Relaxed structures: P41212 MgAs4(100) on Cc Cu2SiSe3(010)

2 cells of MgAs4(100) on 4 of Cu2SiSe3(010), with [010] along [10-1]; the film is strained by +0.0% and −1.8% in the plane and +0.7% along its normal. The learned potential PET-MAD placed the film on the substrate, for up to three pairs of terminations. DFT then relaxed up to 6 Å on each side of the interface, with the rest of the substrate held and the rest of the film rigid, and the same atoms of each slab alone.

The strained slab of P41212 MgAs4(100) alone (144 As and 36 Mg atoms), relaxed in r2SCAN+rVV10:
180
Lattice="8.761 6.3166 0 -9.0905 12.6333 0 0 0 40.32" pbc="T T F"
As -4.318 9.466 7.232
As 0.062 12.624 7.232
Mg -4.338 6.881 7.344
Mg 0.042 10.039 7.344
As -2.131 5.512 7.82
As 2.249 8.67 7.82
As -2.219 9.119 8.319
As 2.162 12.277 8.319
As 1.445 6.586 8.86
As 5.826 9.744 8.859
Mg -5.881 9.935 9.321
Mg -1.501 13.093 9.321
As -2.233 7.034 9.688
As 2.147 10.192 9.688
As -1.779 10.618 10.181
As 2.601 13.776 10.181
As -3.745 14.162 10.462
As 0.635 17.32 10.461
As -1.207 3.152 10.578
As 3.173 6.31 10.578
As -0.026 7.081 10.74
As 4.355 10.239 10.74
As 2.755 4.115 11.088
As 7.135 7.274 11.088
As -3.96 10.612 11.141
As 0.42 13.771 11.14
As -7.261 13.029 11.546
As -2.88 16.189 11.546
Mg -4.208 6.45 11.709
Mg 0.173 9.608 11.709
Mg 0.239 4.936 12.308
Mg 4.619 8.094 12.308
As -3.649 12.682 12.393
As 0.732 15.841 12.393
As -4.107 8.942 12.866
As 0.273 12.1 12.866
As -0.115 0.68 13.017
As 4.266 3.839 13.017
As -2.202 5.552 13.255
As 2.178 8.71 13.255
As -5.832 12.539 13.458
As -1.452 15.697 13.458
As -1.864 9.08 13.729
As 2.516 12.238 13.729
As 0.639 2.799 13.917
As 5.02 5.957 13.917
As 1.455 6.669 14.324
As 5.836 9.828 14.324
Mg -5.997 9.997 14.436
Mg -1.616 13.155 14.436
Mg -6.078 14.734 15.015
Mg -1.698 17.892 15.015
As -2.157 7.073 15.133
As 2.223 10.231 15.133
As -1.721 10.695 15.537
As 2.659 13.853 15.537
As -0.934 3.163 15.728
As 3.446 6.322 15.728
As -3.631 14.095 15.967
As 0.75 17.253 15.967
As 0.015 7.14 16.204
As 4.396 10.299 16.204
As -3.951 10.576 16.447
As 0.43 13.735 16.447
As 2.638 4.228 16.638
As 7.018 7.387 16.638
As -7.271 12.987 17.037
As -2.89 16.145 17.037
Mg -4.198 6.502 17.154
Mg 0.183 9.66 17.154
Mg 0.264 4.927 17.733
Mg 4.645 8.085 17.733
As -3.658 12.585 17.853
As 0.723 15.743 17.853
As -4.092 8.961 18.258
As 0.288 12.119 18.258
As -0.169 0.705 18.446
As 4.212 3.864 18.446
As -2.181 5.56 18.685
As 2.2 8.719 18.685
As -5.832 12.52 18.922
As -1.451 15.679 18.922
As -1.864 9.08 19.165
As 2.516 12.238 19.165
As 0.639 2.799 19.352
As 5.02 5.957 19.352
As 1.455 6.669 19.76
As 5.836 9.828 19.76
Mg -5.997 9.997 19.872
Mg -1.616 13.155 19.872
Mg -6.078 14.734 20.45
Mg -1.698 17.892 20.45
As -2.157 7.073 20.569
As 2.223 10.231 20.569
As -1.721 10.695 20.973
As 2.659 13.853 20.973
As -0.934 3.163 21.163
As 3.446 6.322 21.163
As -3.631 14.095 21.403
As 0.75 17.253 21.403
As 0.015 7.14 21.64
As 4.396 10.299 21.64
As -3.951 10.576 21.883
As 0.43 13.735 21.883
As 2.638 4.228 22.073
As 7.018 7.387 22.073
As -7.271 12.987 22.472
As -2.89 16.145 22.472
Mg -4.198 6.502 22.59
Mg 0.183 9.66 22.59
Mg 0.264 4.927 23.169
Mg 4.645 8.085 23.169
As -3.658 12.585 23.289
As 0.723 15.743 23.289
As -4.092 8.961 23.693
As 0.288 12.119 23.693
As -0.169 0.705 23.882
As 4.212 3.864 23.882
As -2.181 5.56 24.121
As 2.2 8.719 24.121
As -5.832 12.52 24.357
As -1.451 15.679 24.357
As -1.864 9.08 24.601
As 2.516 12.238 24.601
As 0.639 2.799 24.788
As 5.02 5.957 24.788
As 1.455 6.669 25.196
As 5.836 9.828 25.196
Mg -5.997 9.997 25.308
Mg -1.616 13.155 25.308
Mg -6.078 14.734 25.886
Mg -1.698 17.892 25.886
As -2.157 7.073 26.005
As 2.223 10.231 26.005
As -1.721 10.695 26.409
As 2.659 13.853 26.409
As -0.934 3.163 26.599
As 3.446 6.322 26.599
As -3.631 14.095 26.838
As 0.75 17.253 26.838
As 0.001 7.126 27.06
As 4.382 10.284 27.06
As -3.954 10.576 27.313
As 0.427 13.734 27.313
As 2.6 4.241 27.448
As 6.98 7.399 27.448
As -7.178 12.975 27.878
As -2.798 16.133 27.878
Mg -4.25 6.448 28.063
Mg 0.13 9.607 28.063
Mg 0.199 4.958 28.622
Mg 4.58 8.116 28.622
As -3.609 12.57 28.745
As 0.772 15.728 28.745
As -0.122 0.719 29.149
As 4.258 3.877 29.149
As -4.023 8.978 29.117
As 0.358 12.136 29.117
As -2.236 5.548 29.605
As 2.145 8.706 29.605
As -5.8 12.442 29.803
As -1.42 15.6 29.803
As -1.86 9.074 29.943
As 2.521 12.232 29.943
As 0.574 2.773 30.126
As 4.954 5.931 30.126
As 1.402 6.636 30.604
As 5.783 9.794 30.604
Mg 3.015 2.256 30.893
Mg 7.396 5.414 30.893
As -2.187 7.175 31.425
As 2.194 10.333 31.425
As -1.005 2.799 31.964
As 3.376 5.957 31.964
As 0.005 7.192 32.506
As 4.385 10.35 32.506
Mg 0.587 4.666 32.927
Mg 4.967 7.825 32.927
As 3.031 3.835 33.003
As 7.412 6.993 33.003
